Relaxed crystal structures

SrPt(CN)4 (I41/a), relaxed in r2SCAN:
{"group": "I4_1/a", "origin": 1, "cell": {"a": 7.509, "c": 11.803}, "sites": [["Pt", "4a", 0, 0, 0], ["Sr", "4b", 0, 0, 0.5], ["C", "16f", 0.2375, 0.1092, 0.0143], ["N", "16f", 0.3735, 0.1758, 0.0352]]}

CaPt(CN)2 (Cmcm), relaxed in r2SCAN:
{"group": "Cmcm", "cell": {"a": 9.357, "b": 7.248, "c": 6.05}, "sites": [["Ca", "4c", 0, 0.3574, 0.25], ["Pt", "4a", 0, 0, 0], ["C", "8e", 0.2065, 0, 0], ["N", "8e", 0.3321, 0, 0]]}

CaPt(CN)2 (Amm2), relaxed in r2SCAN:
{"group": "Amm2", "cell": {"a": 3.431, "b": 9.342, "c": 6.726}, "sites": [["Ca", "2a", 0, 0, 0], ["Pt", "2b", 0.5, 0, 0.3612], ["C", "4e", 0.5, 0.207, 0.3686], ["N", "4e", 0.5, 0.1679, 0.8846]]}

CaPt(CN)2 (Imma), relaxed in r2SCAN:
{"group": "Imma", "cell": {"a": 9.385, "b": 6.042, "c": 7.222}, "sites": [["Ca", "4e", 0, 0.25, 0.3598], ["Pt", "4a", 0, 0, 0], ["C", "8f", 0.206, 0, 0], ["N", "8f", 0.3312, 0, 0]]}

MgPt(CN)2 (Amm2), relaxed in r2SCAN:
{"group": "Amm2", "cell": {"a": 2.949, "b": 9.047, "c": 6.53}, "sites": [["Mg", "2a", 0, 0, 0], ["Pt", "2b", 0.5, 0, 0.3725], ["C", "4e", 0.5, 0.2126, 0.3868], ["N", "4e", 0.5, 0.1583, 0.909]]}

CaPt(CN)2 (Cmcm), relaxed in PBE:
{"group": "Cmcm", "cell": {"a": 9.224, "b": 12.767, "c": 3.605}, "sites": [["Ca", "4c", 0, 0.1816, 0.25], ["Pt", "4c", 0, 0.4063, 0.25], ["C", "8g", 0.2083, 0.3876, 0.25], ["N", "8g", 0.1662, 0.8669, 0.25]]}

CaPt(CN)2 (Cmcm), relaxed in r2SCAN:
{"group": "Cmcm", "cell": {"a": 9.208, "b": 12.464, "c": 3.576}, "sites": [["Ca", "4c", 0, 0.1786, 0.25], ["Pt", "4c", 0, 0.4063, 0.25], ["C", "8g", 0.208, 0.3882, 0.25], ["N", "8g", 0.1666, 0.8689, 0.25]]}

CaPt(CN)2 (Imma), relaxed in PBE:
{"group": "Imma", "cell": {"a": 3.456, "b": 9.295, "c": 12.615}, "sites": [["Ca", "4e", 0, 0.25, 0.0519], ["Pt", "4e", 0, 0.25, 0.6491], ["C", "8h", 0, 0.0418, 0.635], ["N", "8h", 0, 0.0835, 0.382]]}
